Relaxed structures from a DFT study of an O vacancy near the interface of amorphous HfO2 on amorphous InGa3Zn2O8

They can include metastable forms and reference structures, such as a clean host or a free molecule. Learned potentials proposed many of the starting structures, and made any amorphous part.

A reaction's end (Ga30H2Hf40In10O159Zn20), relaxed in r2SCAN:
261
Lattice="11 0 0 0 11 0 0 0 25.96" pbc="T T T"
O 6.27 8.394 0.011
Ga 0.859 4.844 0.189
O 0.627 1.332 0.38
Ga 1.803 9.358 0.551
O 4.509 5.739 0.735
O 4.272 10.982 0.664
O 0.494 8.082 0.839
O 10.268 5.834 0.949
O 3.435 8.451 0.912
Zn 4.766 1.882 0.982
In 9.737 2.43 1.092
O 7.694 9.957 1.32
Zn 7.282 0.846 1.712
O 1.824 5.509 1.675
O 7.17 5.854 1.707
Zn 7.069 7.964 1.783
In 9.786 9.799 1.82
O 1.047 10.369 1.942
Ga 1.405 1.29 2.129
O 6.217 2.608 2.138
Zn 5.705 4.562 2.073
Ga 4.494 9.764 2.092
O 3.158 2.022 2.178
Ga 0.502 6.774 2.269
O 9.015 7.771 2.336
O 0.591 3.031 2.383
O 9.343 0.848 2.466
O 8.894 3.717 2.548
Ga 8.887 5.604 2.523
In 3.465 6.755 2.461
Zn 2.623 3.836 2.697
O 5.226 8.068 2.859
O 5.768 0.046 2.98
O 1.709 7.849 3.158
O 4.238 4.883 3.372
O 3.347 10.158 3.487
Zn 7.551 2.858 3.619
O 10.584 5.796 3.56
Zn 4.059 1.006 3.701
Ga 1.506 9.656 3.731
Ga 0.159 4.067 3.885
O 10.308 9.626 3.979
O 1.175 0.752 4.066
O 8.167 6.033 4.287
In 10.085 0.783 4.497
In 9.057 7.933 4.489
Ga 6.744 10.633 4.462
O 1.892 4.266 4.566
Ga 5.45 7.859 4.712
O 7.099 8.868 4.692
O 8.02 0.955 4.929
O 3.476 6.88 4.864
O 10.226 2.955 5.019
O 6.606 3.535 5.101
Ga 3.469 5.029 5.162
O 3.684 1.977 5.258
Ga 7.214 5.168 5.552
O 1.624 9.311 5.593
O 5.893 6.415 5.723
O 5.865 0.226 5.97
In 1.911 1.236 6.013
Ga 2.757 8.006 6.109
Zn 5.065 2.886 6.176
O 4.572 8.667 6.338
O 10.82 0.313 6.546
O 9.732 7.884 6.454
Zn 0.012 9.301 6.672
Ga 7.455 1.089 6.758
Ga 10.43 3.382 6.789
O 4.082 4.519 6.843
Ga 4.746 10.353 7.108
O 1.05 2.648 7.298
O 10.531 5.131 7.267
O 7.939 5.159 7.274
O 3.045 0.013 7.387
Zn 5.651 7.207 7.422
O 6.311 2.298 7.575
O 9.083 2.295 7.561
Ga 9.118 6.59 7.615
O 2.041 7.394 7.687
O 8.316 10.734 7.768
Ga 9.931 0.609 8.193
O 7.409 7.61 8.228
Zn 0.931 5.851 8.251
O 0.404 9.793 8.641
O 5.79 10.348 8.605
In 7.69 3.579 8.683
Ga 4.208 4.649 8.781
Ga 7.462 9.386 8.843
O 4.553 6.637 8.906
Ga 2.2 10.332 8.883
Zn 1.75 2.66 9.008
O 3.758 2.856 9.133
Zn 5.462 1.514 9.164
O 10.216 6.869 9.198
Ga 2.842 7.371 9.426
O 3.457 9.153 9.54
O 6.014 4.595 9.595
O 2.365 5.448 9.58
O 1.924 0.77 9.948
O 9.931 0.996 10.017
Ga 10.732 8.667 9.997
O 7.17 2.015 10.095
O 8.962 9.295 10.095
In 6.346 6.614 10.197
O 8.859 4.146 10.449
O 6.444 8.803 10.488
O 1.347 7.82 10.595
Ga 4.869 9.846 10.634
O 4.776 0.666 10.711
Ga 9.573 5.85 10.671
O 1.153 3.141 10.764
Ga 8.34 0.919 10.999
Zn 0.489 0.422 11.141
In 3.284 1.998 11.178
O 8.175 6.841 11.192
Ga 1.86 4.821 11.401
Zn 7.235 3.452 11.563
O 3.547 4.027 11.672
O 10.991 5.31 11.688
Ga 7.987 8.786 11.681
O 0.084 9.592 11.844
O 5.173 6.605 11.924
In 10.303 3.133 12.039
O 7.815 10.648 12.201
O 4.52 9.34 12.359
O 8.397 2.101 12.484
Ga 1.147 8.045 12.491
Ga 4.752 4.997 12.57
H 5.738 0.989 12.688
O 0.014 1.274 12.824
O 2.122 6.318 12.815
O 2.862 0.958 12.927
O 6.157 3.892 13.033
Zn 5.712 8.046 13.188
H 5.521 1.43 13.311
O 1.279 3.702 13.359
O 10.601 7.409 13.397
O 7.611 8.24 13.381
Zn 10.325 10.402 13.446
Zn 3.493 10.216 13.622
O 9.701 4.209 13.808
Hf 0.251 5.523 13.87
O 2.126 8.619 14.048
Hf 7.421 0.85 14.083
Hf 1.592 1.92 14.115
O 4.298 5.221 14.398
Zn 8.933 7.47 14.544
Hf 3.191 6.925 14.707
O 8.901 10.692 14.743
O 4.915 7.989 14.96
O 0.494 10.766 15.037
Hf 5.695 3.945 15.103
O 8.453 2.17 15.337
O 6.087 10.739 15.268
O 1.653 5.694 15.364
O 3.068 2.5 15.5
O 3.273 10.638 15.496
O 7.279 5.039 15.589
O 10.052 5.979 15.605
O 0.449 2.147 15.789
Hf 9.1 4.114 15.799
Hf 9.934 0.854 16.105
Hf 4.592 1.036 16.143
Hf 1.579 9.48 16.133
O 7.935 7.914 16.154
Hf 6.153 8.901 16.422
O 2.706 7.691 16.595
O 10.986 8.133 16.703
O 10.943 4.129 17.03
O 5.376 3.95 17.068
Hf 0.668 6.229 17.073
Hf 1.825 3.013 17.159
O 5.476 7.215 17.533
O 10.101 10.404 17.507
O 5.933 1.225 17.637
O 8.426 4.299 17.718
Hf 9.125 8.515 17.739
Hf 6.83 5.645 17.804
O 3.477 1.911 17.916
O 9.504 1.852 17.879
O 4.936 9.722 17.928
O 7.481 9.729 17.893
O 2.144 10.131 17.878
O 2.166 4.853 18.011
Hf 3.675 8.097 18.433
O 1.024 1.82 18.585
O 8.22 6.867 18.678
Hf 5.265 2.855 18.831
Hf 10.046 3.664 18.888
O 10.737 5.78 18.894
O 1.644 7.535 18.983
Hf 6.398 10.951 19.227
Hf 10.056 0.444 19.256
Hf 2.657 0.52 19.322
O 6.058 4.795 19.428
O 10.122 8.448 19.544
O 3.831 6.476 19.673
O 6.912 2.108 19.812
Hf 1.77 5.643 19.919
O 4.616 0.945 20.002
O 3.241 9.436 20.09
O 8.351 10.817 20.124
O 0.76 10.801 20.175
O 0.712 3.928 20.327
O 8.842 4.541 20.258
O 4.168 3.456 20.445
Hf 9.45 6.513 20.439
O 9.836 2.106 20.465
Hf 0.953 8.786 20.513
O 6.128 9.753 20.935
O 2.349 1.618 21.143
Hf 4.736 5.337 21.18
Hf 7.621 3.262 21.292
O 0.397 6.802 21.266
O 8.044 7.694 21.319
Hf 0.545 2.313 21.527
O 2.651 5.602 21.744
Hf 8.091 9.637 21.811
Hf 4.355 9.053 21.863
O 10.257 9.479 21.933
Hf 4.2 2.017 22.007
O 6.633 4.906 21.984
O 5.285 7.19 22.019
O 2.27 8.446 22.15
O 6.219 2.147 22.509
O 9.13 5.721 22.474
O 4.216 10.968 22.523
O 8.701 2.809 22.946
O 4.233 3.98 22.907
Hf 7.23 6.68 22.947
O 0.47 3.486 23.13
Hf 1.621 6.767 23.075
O 0.416 0.941 23.228
O 7.184 8.713 23.491
O 8.656 10.768 23.492
Hf 10.651 10.158 23.741
Hf 9.649 4.383 23.872
O 3.162 1.718 24.024
O 0.317 8.207 23.968
O 4.264 8.924 24.015
Hf 7.098 2.203 24.406
O 3.089 6.361 24.408
O 0.303 5.793 24.515
O 5.783 5.966 24.465
Hf 3.915 10.862 24.559
O 6.061 0.314 24.694
Hf 1.261 2.177 24.663
O 8.46 6.596 24.738
Hf 4.132 4.481 24.79
O 1.911 10.295 24.951
O 8.016 3.94 25.051
Hf 7.486 9.956 25.15
O 5.415 3.004 25.406
Hf 10.18 7.358 25.395
Hf 4.622 7.457 25.355
O 10.663 3.494 25.526
O 2.321 3.821 25.476
O 9.59 9.418 25.503
Zn 7.191 5.491 25.807
O 8.203 1.286 25.888

A reaction's end (Ga30H2Hf40In10O159Zn20), relaxed in r2SCAN:
261
Lattice="11 0 0 0 11 0 0 0 25.96" pbc="T T T"
O 6.295 8.409 0.008
Ga 0.861 4.867 0.199
O 0.629 1.335 0.377
Ga 1.812 9.361 0.553
O 4.52 5.753 0.726
O 4.274 10.983 0.657
O 0.532 8.058 0.818
O 3.448 8.46 0.906
Zn 4.765 1.882 0.988
O 10.267 5.849 0.954
In 9.732 2.438 1.094
O 7.699 9.967 1.331
Zn 7.282 0.855 1.726
O 1.827 5.508 1.688
O 7.168 5.864 1.72
Zn 7.072 7.974 1.794
In 9.783 9.809 1.839
O 1.031 10.363 1.938
Ga 1.395 1.286 2.136
O 6.224 2.598 2.143
Zn 5.725 4.554 2.099
Ga 4.491 9.764 2.092
O 3.151 2.014 2.173
Ga 0.501 6.774 2.276
O 9.023 7.777 2.341
O 0.583 3.025 2.387
O 9.341 0.859 2.473
O 8.883 3.719 2.543
Ga 8.888 5.604 2.529
In 3.468 6.75 2.461
Zn 2.619 3.826 2.695
O 5.222 8.065 2.858
O 5.76 0.038 2.975
O 1.708 7.854 3.15
O 4.239 4.865 3.36
O 3.336 10.16 3.478
Zn 7.57 2.84 3.636
O 10.583 5.791 3.564
Zn 4.056 1.002 3.703
Ga 1.501 9.655 3.737
Ga 0.155 4.06 3.893
O 10.299 9.622 3.988
O 1.169 0.741 4.069
O 8.166 6.02 4.293
In 10.079 0.771 4.514
In 9.054 7.92 4.5
Ga 6.735 10.615 4.456
O 1.89 4.252 4.561
Ga 5.447 7.841 4.712
O 7.094 8.852 4.68
O 3.466 6.852 4.844
O 8.008 0.937 4.928
O 10.202 2.942 5.007
O 6.599 3.519 5.098
O 3.677 1.987 5.246
Ga 3.473 5.004 5.157
Ga 7.211 5.149 5.558
O 1.609 9.278 5.59
O 5.887 6.393 5.715
O 5.844 0.2 5.957
In 1.912 1.238 6.013
Ga 2.739 7.968 6.096
Zn 5.066 2.866 6.182
O 4.556 8.631 6.325
O 9.707 7.864 6.468
O 10.822 0.297 6.554
Zn 0.003 9.271 6.678
Ga 7.436 1.048 6.76
Ga 10.399 3.359 6.782
O 4.087 4.503 6.836
Ga 4.734 10.313 7.098
O 10.505 5.114 7.229
O 1.041 2.662 7.271
O 7.92 5.118 7.282
Zn 5.623 7.163 7.423
O 3.039 10.992 7.361
O 6.295 2.256 7.58
O 9.065 2.264 7.558
Ga 9.096 6.558 7.625
O 2.023 7.335 7.663
O 8.308 10.689 7.748
Ga 9.911 0.572 8.191
Zn 0.906 5.801 8.231
O 7.38 7.559 8.232
O 0.396 9.735 8.631
O 5.79 10.289 8.581
In 7.672 3.533 8.693
Ga 4.19 4.613 8.781
Ga 7.452 9.339 8.835
O 4.533 6.593 8.913
Ga 2.185 10.305 8.853
Zn 1.705 2.637 8.995
O 3.73 2.828 9.111
Zn 5.441 1.448 9.157
O 10.202 6.806 9.205
Ga 2.807 7.327 9.412
O 3.436 9.101 9.467
O 5.998 4.545 9.6
O 2.337 5.407 9.56
O 1.882 0.747 9.896
O 9.913 0.947 10.006
Ga 10.723 8.617 9.996
O 7.143 1.943 10.097
O 8.945 9.21 10.065
In 6.315 6.563 10.207
O 8.837 4.094 10.461
O 6.424 8.772 10.502
O 4.669 0.585 10.641
O 1.337 7.776 10.607
Ga 4.81 9.768 10.617
Ga 9.561 5.8 10.689
O 1.15 3.102 10.764
Ga 8.337 0.889 11.018
Zn 0.496 0.361 11.117
In 3.251 2.002 11.141
O 8.148 6.779 11.197
Ga 1.848 4.791 11.38
Zn 7.191 3.388 11.559
O 3.537 4.019 11.661
O 10.988 5.243 11.681
Ga 7.978 8.695 11.672
O 0.046 9.545 11.84
O 5.154 6.54 11.938
In 10.271 3.109 12.066
O 8.039 10.552 12.237
O 4.363 9.252 12.322
O 8.328 2.054 12.513
Ga 1.093 8.017 12.507
Ga 4.726 4.944 12.617
O 10.912 1.199 12.763
O 2.115 6.259 12.824
O 2.8 1.045 12.889
H 5.624 0.731 13.03
O 6.156 3.853 13.05
Zn 5.628 8.032 13.152
Zn 9.983 10.449 13.243
O 10.51 7.301 13.303
O 1.21 3.611 13.398
O 7.539 8.194 13.384
Zn 4.247 10.799 13.429
O 9.645 4.245 13.803
Hf 0.276 5.477 13.873
Hf 7.249 0.843 14.141
Hf 1.442 1.769 14.133
O 1.919 8.442 14.163
O 4.349 5.168 14.467
Zn 8.893 7.364 14.5
Hf 3.187 6.899 14.721
O 8.809 10.722 14.761
H 5.669 2.053 14.975
O 4.952 7.885 14.978
Hf 5.859 3.999 15.123
O 3.337 10.43 15.147
O 0.479 10.934 15.077
O 8.227 2.211 15.374
O 1.693 5.638 15.402
O 6.045 10.688 15.375
O 0.056 2.388 15.645
O 7.388 5.113 15.594
O 10.125 5.961 15.627
O 2.792 2.098 15.676
Hf 9.235 4.043 15.823
Hf 1.626 9.539 15.925
Hf 9.808 0.887 16.092
O 8.012 7.938 16.144
Hf 6.204 8.862 16.353
Hf 4.185 0.555 16.567
O 2.718 7.703 16.623
O 0.036 8.21 16.712
O 5.451 4.022 17.076
O 10.979 4.189 17.124
Hf 0.71 6.301 17.073
Hf 1.736 3.035 17.18
O 10.047 10.454 17.518
O 2.412 10.64 17.523
O 5.528 7.247 17.593
O 5.832 1.215 17.667
O 8.47 4.328 17.715
Hf 9.142 8.553 17.747
O 4.826 9.768 17.703
Hf 6.89 5.652 17.824
O 9.43 1.901 17.887
O 7.429 9.702 17.944
O 2.205 4.861 18.039
O 3.427 2.066 18.087
Hf 3.732 8.042 18.41
O 0.905 1.881 18.593
O 8.259 6.894 18.688
Hf 5.268 2.898 18.806
Hf 10.05 3.697 18.922
O 10.775 5.832 18.915
O 1.683 7.578 18.972
Hf 10.081 0.513 19.233
Hf 6.457 0.034 19.259
Hf 2.651 0.593 19.405
O 6.103 4.811 19.455
O 10.142 8.465 19.556
O 3.856 6.471 19.684
O 6.921 2.12 19.805
Hf 1.787 5.663 19.915
O 3.253 9.477 19.986
O 4.614 0.945 20.05
O 0.806 10.764 20.05
O 8.386 10.864 20.134
O 8.839 4.576 20.269
O 0.711 3.977 20.359
Hf 9.473 6.545 20.442
O 9.83 2.143 20.504
O 4.226 3.471 20.481
Hf 0.962 8.786 20.518
O 6.153 9.793 20.933
O 2.316 1.689 21.167
Hf 4.755 5.35 21.208
Hf 7.622 3.291 21.296
O 0.419 6.83 21.279
O 8.07 7.733 21.322
Hf 0.514 2.4 21.584
O 2.666 5.621 21.749
Hf 4.369 9.08 21.838
Hf 8.127 9.671 21.815
O 10.3 9.543 21.927
Hf 4.211 2.045 22.028
O 6.649 4.928 22.015
O 5.314 7.227 22.009
O 2.312 8.463 22.12
O 6.228 2.161 22.511
O 9.152 5.754 22.469
O 4.188 10.982 22.514
O 4.243 4.005 22.931
Hf 7.257 6.711 22.946
O 8.698 2.87 22.964
Hf 1.64 6.787 23.079
O 0.426 0.985 23.241
O 0.468 3.552 23.174
O 7.246 8.731 23.508
O 8.684 10.798 23.499
Hf 10.677 10.191 23.756
Hf 9.623 4.447 23.922
O 0.318 8.228 23.948
O 3.167 1.732 24.04
O 4.299 8.94 23.992
Hf 7.1 2.218 24.417
O 3.107 6.387 24.408
O 0.325 5.824 24.529
O 5.803 5.993 24.464
Hf 3.915 10.87 24.556
O 6.059 0.326 24.679
Hf 1.268 2.213 24.684
O 8.499 6.531 24.736
Hf 4.143 4.506 24.819
O 1.912 10.288 24.943
O 8.019 3.929 25.113
Hf 7.502 9.993 25.163
O 5.418 3.014 25.415
Hf 10.194 7.384 25.396
Hf 4.642 7.482 25.351
O 10.667 3.515 25.544
O 2.331 3.845 25.492
O 9.607 9.433 25.513
Zn 7.179 5.498 25.822
O 8.201 1.265 25.88

A reaction's end (Ga30H2Hf40In10O159Zn20), relaxed in r2SCAN:
261
Lattice="11 0 0 0 11 0 0 0 25.96" pbc="T T T"
Ga 0.858 4.857 0.21
O 0.626 1.334 0.342
Ga 1.821 9.361 0.537
O 4.271 10.997 0.624
O 4.5 5.767 0.669
O 0.614 7.99 0.75
O 10.271 5.833 0.933
O 3.465 8.478 0.882
Zn 4.771 1.891 1.004
In 9.725 2.449 1.09
O 7.691 9.974 1.324
Zn 7.288 0.863 1.748
O 1.838 5.503 1.681
O 7.161 5.876 1.72
Zn 7.079 7.985 1.808
In 9.778 9.831 1.849
O 1.013 10.356 1.9
Ga 1.389 1.292 2.118
O 3.145 2.023 2.15
O 6.244 2.592 2.131
Ga 4.497 9.778 2.079
Zn 5.794 4.533 2.205
O 0.575 3.039 2.349
Ga 0.513 6.779 2.266
O 9.056 7.786 2.299
O 9.331 0.875 2.464
O 8.867 3.73 2.523
Ga 8.892 5.609 2.53
In 3.473 6.763 2.459
Zn 2.64 3.831 2.69
O 5.229 8.075 2.835
O 5.75 0.044 2.969
O 1.709 7.87 3.132
O 4.251 4.889 3.345
O 3.321 10.17 3.441
O 10.591 5.794 3.545
Zn 4.04 1.002 3.695
Zn 7.625 2.793 3.666
Ga 1.49 9.669 3.726
Ga 0.171 4.064 3.878
O 1.173 0.757 4.035
O 10.32 9.635 3.978
O 8.17 6.051 4.274
In 10.09 0.782 4.52
O 1.906 4.258 4.54
In 9.076 7.939 4.497
Ga 6.736 10.638 4.456
O 7.112 8.871 4.644
Ga 5.464 7.866 4.697
O 3.466 6.874 4.836
O 8.005 0.984 4.909
O 10.198 2.962 4.99
O 6.581 3.563 5.04
O 3.691 1.986 5.239
Ga 3.481 5.027 5.153
Ga 7.217 5.173 5.54
O 1.624 9.317 5.586
O 5.892 6.418 5.707
O 5.879 0.206 5.985
In 1.921 1.248 6.013
Zn 5.084 2.885 6.147
Ga 2.761 8.009 6.087
O 4.577 8.659 6.324
O 9.714 7.904 6.478
O 10.837 0.324 6.564
Zn 0.017 9.306 6.684
Ga 7.457 1.083 6.76
Ga 10.414 3.388 6.765
O 4.099 4.514 6.833
Ga 4.751 10.335 7.115
O 10.505 5.157 7.183
O 1.064 2.715 7.263
O 7.905 5.151 7.277
O 3.061 0.022 7.397
Zn 5.649 7.199 7.414
O 6.306 2.298 7.574
O 9.084 2.295 7.565
Ga 9.11 6.574 7.61
O 2.055 7.396 7.678
O 8.312 10.732 7.784
Zn 0.948 5.838 8.123
Ga 9.924 0.615 8.207
O 7.396 7.583 8.268
O 5.777 10.292 8.637
In 7.694 3.566 8.681
O 0.408 9.754 8.665
Ga 4.217 4.628 8.753
Ga 7.478 9.369 8.85
O 4.564 6.604 8.916
Ga 2.197 10.323 8.87
Zn 1.685 2.619 8.998
Zn 5.436 1.503 9.139
O 3.724 2.854 9.139
O 10.229 6.807 9.213
Ga 2.845 7.356 9.417
O 2.347 5.427 9.515
O 3.435 9.136 9.57
O 6.022 4.541 9.687
O 1.88 0.753 9.949
Ga 10.742 8.584 9.979
O 9.905 1.008 10.053
O 7.15 1.97 10.107
O 8.977 9.25 10.102
In 6.356 6.594 10.199
O 8.884 4.09 10.507
O 6.467 8.794 10.547
O 1.359 7.757 10.646
Ga 4.876 9.834 10.595
O 4.742 0.657 10.688
Ga 9.598 5.804 10.688
O 1.136 3.111 10.803
Ga 8.312 0.893 11.024
Zn 0.435 0.297 11.095
In 3.25 2.022 11.132
O 8.193 6.786 11.235
Ga 1.843 4.834 11.253
Zn 7.131 3.459 11.502
O 3.468 4.04 11.727
O 0.04 5.26 11.739
Ga 8.024 8.707 11.683
O 5.139 6.612 11.928
O 0.037 9.527 11.89
In 10.243 3.094 12.004
O 8.036 10.59 12.307
O 4.566 9.389 12.372
H 5.727 0.828 12.454
Ga 1.119 8.026 12.527
O 8.246 2.077 12.553
Ga 4.705 5.008 12.572
O 10.858 1.188 12.79
O 2.821 0.988 12.855
O 2.134 6.299 12.901
O 6.151 3.958 13.038
H 5.513 1.213 13.075
Zn 5.719 8.051 13.148
Zn 9.97 10.32 13.349
O 7.627 8.21 13.416
O 10.657 7.318 13.477
Zn 3.451 10.258 13.541
O 1.257 3.455 13.684
O 9.69 4.185 13.816
Hf 0.335 5.387 13.897
Hf 7.388 0.934 14.13
Hf 1.377 1.528 14.063
O 2.143 8.669 14.083
O 4.247 5.159 14.443
Zn 8.988 7.432 14.524
Hf 3.156 6.894 14.703
O 4.93 7.86 14.941
O 0.288 10.694 14.94
O 8.761 10.736 14.889
O 5.649 1.993 15.012
Hf 5.736 4.007 15.1
O 6.07 10.504 15.176
O 2.958 0.074 15.303
O 8.492 2.216 15.376
O 1.682 5.656 15.433
O 7.281 5.148 15.592
O 10.102 5.967 15.627
Hf 9.068 4.196 15.793
O 0.724 1.902 15.987
Hf 1.485 9.5 16.072
Hf 9.909 0.864 16.151
O 8.011 7.88 16.171
Hf 4.718 0.571 16.286
Hf 6.19 8.754 16.315
O 2.634 7.734 16.577
O 10.956 8.19 16.718
O 10.894 4.054 17.021
O 5.373 4.056 17.088
Hf 0.647 6.279 17.075
Hf 1.711 3.015 17.364
O 4.713 9.798 17.422
O 5.454 7.256 17.592
O 10.004 10.434 17.559
O 6.017 1.225 17.686
O 3.462 1.917 17.656
O 8.371 4.295 17.717
Hf 9.058 8.546 17.798
O 2.078 10.243 17.784
O 9.534 1.867 17.93
Hf 6.8 5.656 17.851
O 2.114 4.891 18.043
O 7.338 9.668 17.974
Hf 3.628 8.11 18.392
O 8.181 6.884 18.714
O 1.024 1.882 18.776
Hf 5.271 2.881 18.797
Hf 9.97 3.699 18.918
O 10.686 5.807 18.857
O 1.62 7.588 18.979
Hf 6.519 0.067 19.334
Hf 2.681 0.496 19.316
Hf 10.108 0.482 19.31
O 6.046 4.801 19.459
O 10.088 8.463 19.57
O 3.792 6.492 19.651
O 6.929 2.151 19.828
O 4.62 0.97 19.891
Hf 1.743 5.698 19.936
O 3.372 9.488 19.974
O 8.775 4.57 20.246
O 0.82 10.778 20.158
O 8.41 10.865 20.169
O 0.667 3.998 20.322
O 4.162 3.459 20.414
O 9.837 2.141 20.508
Hf 9.424 6.519 20.458
Hf 0.887 8.786 20.552
O 6.174 9.829 20.969
O 2.365 1.639 21.121
Hf 4.71 5.356 21.191
O 0.375 6.811 21.267
O 8.053 7.72 21.33
Hf 7.6 3.3 21.354
Hf 0.568 2.378 21.535
O 2.635 5.613 21.739
Hf 4.374 9.076 21.852
O 10.298 9.515 21.937
Hf 8.133 9.649 21.865
Hf 4.177 2.067 22.042
O 6.604 4.928 22.003
O 5.297 7.219 21.979
O 2.3 8.451 22.071
O 9.111 5.708 22.439
O 6.204 2.162 22.498
O 4.199 10.999 22.481
O 4.222 4.017 22.902
O 8.671 2.857 22.991
Hf 7.241 6.69 22.962
O 0.456 3.534 23.124
Hf 1.629 6.781 23.097
O 0.432 0.976 23.201
O 7.253 8.714 23.517
O 8.708 10.782 23.508
Hf 10.707 10.186 23.779
Hf 9.612 4.444 23.938
O 0.315 8.215 23.933
O 3.156 1.739 23.995
O 4.289 8.948 23.976
Hf 7.083 2.208 24.43
O 5.811 5.995 24.443
O 3.115 6.405 24.368
O 0.313 5.809 24.505
Hf 3.913 10.879 24.54
O 6.056 0.309 24.642
Hf 1.252 2.219 24.656
O 8.514 6.483 24.712
Hf 4.14 4.518 24.826
O 1.896 10.283 24.907
O 8.014 3.914 25.134
Hf 7.51 10.006 25.182
O 5.398 3.006 25.385
Hf 10.194 7.377 25.407
Hf 4.65 7.489 25.361
O 10.667 3.506 25.518
O 2.321 3.853 25.454
O 9.626 9.422 25.514
Zn 7.166 5.487 25.834
O 8.19 1.238 25.856
O 6.311 8.405 25.95
